Relaxed surfaces of NiCrTe4 (P2/m)

Miller indices refer to the conventional cell with roughly a = 5.7 Å, b = 3.9 Å, c = 6.7 Å, beta = 90.3°. A slab's termination, or an adsorbate's site, needn't be the most stable one. Unless it was free, the lattice is the bulk crystal's, which may come from another functional.

A (100) slab (4 Cr, 4 Ni and 16 Te atoms), relaxed in r2SCAN+rVV10:
24
Lattice="3.902 0 0 0 13.3607 0 0 0 22.9049" pbc="T T F"
Te 0 4.446 7.2
Te 0 11.126 7.2
Te 1.951 0.959 7.267
Te 1.951 7.639 7.267
Ni 0 6.638 8.643
Ni 0 13.319 8.643
Cr 1.951 3.26 8.654
Cr 1.951 9.94 8.654
Te 1.951 5.619 9.946
Te 1.951 12.3 9.946
Te 0 2.132 10.159
Te 0 8.813 10.159
Te 0 4.393 12.746
Te 0 11.073 12.746
Te 1.951 0.906 12.959
Te 1.951 7.586 12.959
Cr 1.951 3.266 14.251
Ni 0 6.567 14.262
Cr 1.951 9.946 14.251
Ni 0 13.248 14.262
Te 1.951 5.566 15.638
Te 1.951 12.247 15.638
Te 0 2.079 15.705
Te 0 8.759 15.705
